Relaxed structures: In0.0625Al0.9375P/GaP on Al0.5625Ga0.4375P(001)

Each layer is strained to the substrate's lattice, and an alloy is one quasirandom cell.

Bulk In0.0625Al0.9375P, strained in its (001) plane (In0.0625Al0.9375P), relaxed in r2SCAN+rVV10:
{"group": "P-4m2", "cell": {"a": 7.709, "c": 11.051}, "sites": [["Al", "1b", 0.5, 0.5, 0], ["Al", "1c", 0.5, 0.5, 0.5], ["Al", "1d", 0, 0, 0.5], ["Al", "2g", 0, 0.5, 0.4998], ["Al", "2g", 0, 0.5, 0.9997], ["Al", "8l", 0.2517, 0.2522, 0.2522], ["In", "1a", 0, 0, 0], ["P", "4j", 0, 0.2501, 0.3751], ["P", "4j", 0, 0.2626, 0.8671], ["P", "4k", 0.2499, 0.5, 0.1249], ["P", "4k", 0.2514, 0.5, 0.6229]]}

A superlattice of the two layers (22 Al, 24 Ga, 2 In and 48 P atoms), relaxed in r2SCAN:
96
Lattice="7.7089 0 0 0 7.7089 0 0 0 32.8366" pbc="T T T"
In 0 0 0.722
Al 3.854 0 0.728
Al 0 3.854 0.72
Al 3.854 3.854 0.728
P 1.925 3.854 2.102
P 5.784 3.854 2.102
P 2.023 0 2.19
P 5.685 0 2.19
Al 1.94 1.944 3.504
Al 5.769 1.944 3.504
Al 1.94 5.765 3.504
Al 5.769 5.765 3.504
P 0 1.928 4.859
P 3.854 1.938 4.88
P 0 5.781 4.859
P 3.854 5.77 4.88
Al 0 0 6.234
Al 3.854 0 6.237
Al 0 3.854 6.233
Al 3.854 3.854 6.236
P 1.928 0 7.61
P 5.781 0 7.61
P 1.937 3.854 7.591
P 5.771 3.854 7.591
Al 1.944 1.94 8.966
Al 5.765 1.94 8.966
Al 1.944 5.769 8.966
Al 5.765 5.769 8.966
P 0 2.022 10.282
P 0 5.687 10.282
P 3.854 1.925 10.367
P 3.854 5.784 10.367
Al 3.854 0 11.748
Al 0 3.854 11.74
Al 3.854 3.854 11.741
In 0 0 11.752
P 1.928 3.854 13.117
P 5.781 3.854 13.117
P 2.029 0 13.216
P 5.68 0 13.216
Al 1.945 1.949 14.524
Al 5.764 1.949 14.524
Al 1.945 5.76 14.524
Al 5.764 5.76 14.524
P 0 1.932 15.863
P 3.854 1.95 15.901
P 0 5.777 15.863
P 3.854 5.759 15.901
Ga 0 0 17.225
Ga 3.854 0 17.236
Ga 0 3.854 17.235
Ga 3.854 3.854 17.277
P 1.924 0 18.59
P 5.784 0 18.59
P 1.918 3.854 18.607
P 5.791 3.854 18.607
Ga 1.924 1.924 19.953
Ga 5.785 1.924 19.953
Ga 1.924 5.785 19.953
Ga 5.785 5.785 19.953
P 0 1.925 21.31
P 3.854 1.926 21.305
P 0 5.784 21.31
P 3.854 5.783 21.305
Ga 0 0 22.662
Ga 3.854 0 22.661
Ga 0 3.854 22.662
Ga 3.854 3.854 22.662
P 1.925 0 24.014
P 5.784 0 24.014
P 1.926 3.854 24.019
P 5.783 3.854 24.019
Ga 1.924 1.924 25.372
Ga 5.785 1.924 25.372
Ga 1.924 5.785 25.372
Ga 5.785 5.785 25.372
P 0 1.924 26.735
P 3.854 1.917 26.718
P 0 5.785 26.735
P 3.854 5.791 26.718
Ga 3.854 3.854 28.047
Ga 0 0 28.099
Ga 3.854 0 28.09
Ga 0 3.854 28.088
P 1.949 3.855 29.416
P 5.759 3.854 29.416
P 1.932 0 29.455
P 5.777 0 29.455
Ga 1.949 1.945 30.79
Ga 5.76 1.945 30.79
Ga 1.949 5.764 30.79
Ga 5.76 5.764 30.79
P 0 2.024 32.099
P 0 5.685 32.099
P 3.854 1.929 32.193
P 3.854 5.78 32.193
